MgSnAs2O8 (C2/m)

MgSnAs2O8 was modelled from CaSnP2O8 (C2/m; itself a constructed crystal) by replacing Ca by Mg, then replacing P by As.

How was it computed?
We optimised the atoms and lattice with plane-wave HSE06 in VASP, keeping the symmetry. For comparison we relaxed it with r2SCAN (VASP) and the machine-learned potential MACE-MPA-0+D3(BJ).

Computing times, on virtual CPUs of a shared Intel Xeon server
Method | k-points | One run
HSE06 (VASP) | 3×3×2 | not given
r2SCAN (VASP) | 6×6×4 | not given
SCAN (GPAW) | 6×6×4 | 10 min on 8 CPUs
r2SCAN-L (VASP) | 6×6×4 | not given
DD-PBE0 (VASP) | 3×3×2 | not given
HSE06+BSE (VASP) | 6×6×4 | not given
MACE-MPA-0+D3(BJ) | n/a | under 1 s on 1 CPU
One run is the wall time to compute the 12-atom cell from scratch, at fixed geometry with those k-points, plus any analysis of its bands, orbitals and charges, which differs between methods. One run of DD-PBE0 (VASP) leaves out the run for its permittivity. Semilocal runs correct the energies, forces and stresses of HSE06 (VASP) for a coarse k-mesh, and a single run's time leaves them out. The time of a method with +BSE in its name includes its semilocal bands and screening, but not the run whose gap it borrows.

The HSE06 k-mesh is coarse, which can put its gap about 0.1 eV off.

What does the calculation predict?
Property | HSE06 | r2SCAN | MACE-MPA-0+D3(BJ)
Band gap (eV) | 3.69 | 2.42 | n/a
Formation energy (eV/atom) | −1.675 | −1.795 | −1.804
Volume per atom (Å³) | 12.44 | 12.27 | 12.52
Bulk modulus (GPa) | n/a | n/a | 73
Harmonic-mean electron mass (m_e) | n/a | 0.383 | n/a

In HSE06 the gap is nearly direct; the valence edge is mainly O p; the conduction edge is mainly Sn s, O s and O p. The hybrid DD-PBE0 in the program VASP disagrees on the band gap, giving 4.86 eV. Excitons were added by the Bethe-Salpeter equation (HSE06+BSE, in VASP), on r2SCAN bands moved rigidly to the gap of HSE06. The equation's k-mesh and limited bands can put its refractive index 5% off, or 10% near the absorption edge. HSE06's gap is often 1 to 3 eV too narrow in a wide-gap crystal, and about 1 eV in a thin film, which puts the excitons too low by as much, and an index up to 15% too high. In HSE06+BSE, the mean refractive index at 589 nm is 1.87.

What is known of its stability?
At 0 K, MACE-MPA-0+D3(BJ) finds no imaginary vibration in a supercell of 48 atoms.

Where are the atoms?
data_MgSnAs2O8
_symmetry_space_group_name_H-M 'C2/m'
_symmetry_Int_Tables_number 12
_cell_length_a 8.209
_cell_length_b 5.497
_cell_length_c 6.62
_cell_angle_alpha 90
_cell_angle_beta 91.42
_cell_angle_gamma 90
loop_
_atom_site_label
_atom_site_fract_x
_atom_site_fract_y
_atom_site_fract_z
O1 0.2429 0 0.4684
O2 0.2381 0 0.0423
O3 0.4723 0.2524 0.2619
As1 0.3478 0 0.2521
Mg1 0 0 0
Sn1 0 0 0.5

Mg has 6 O at 1.97 to 2.22 Å; Sn has 6 O at 2.01 to 2.09 Å; As has 4 O at 1.64 to 1.72 Å.